Relaxed crystal structures

Ca2NiC2 (C2/c), relaxed in r2SCAN:
{"group": "C2/c", "cell": {"a": 12.393, "b": 4.494, "c": 7.703, "beta": 127.25}, "sites": [["Ca", "8f", 0.1336, 0.229, 0.2151], ["Ni", "4e", 0, 0.7187, 0.25], ["C", "8f", 0.1832, 0.2686, 0.9311]]}

NdNiC2 (Amm2), relaxed in r2SCAN:
{"group": "Amm2", "cell": {"a": 3.856, "b": 4.51, "c": 6.084}, "sites": [["Nd", "2a", 0, 0, 0], ["Ni", "2b", 0.5, 0, 0.3886], ["C", "4e", 0.5, 0.1506, 0.6981]]}

Tm4Ni2C5 (Pmm2), relaxed in r2SCAN:
{"group": "Pmm2", "cell": {"a": 3.549, "b": 11.407, "c": 3.64}, "sites": [["Tm", "1a", 0, 0, 0], ["Tm", "1d", 0.5, 0.5, 0.2119], ["Tm", "2g", 0, 0.2965, 0.7092], ["Ni", "2h", 0.5, 0.1157, 0.5105], ["C", "1b", 0, 0.5, 0.7186], ["C", "2h", 0.5, 0.1669, 0.0121], ["C", "2h", 0.5, 0.271, 0.2118]]}

NdNiC (P42/mmc), relaxed in r2SCAN:
{"group": "P4_2/mmc", "cell": {"a": 3.656, "c": 7.388}, "sites": [["Nd", "2e", 0, 0, 0.25], ["Ni", "2b", 0.5, 0.5, 0], ["C", "2c", 0, 0.5, 0]]}
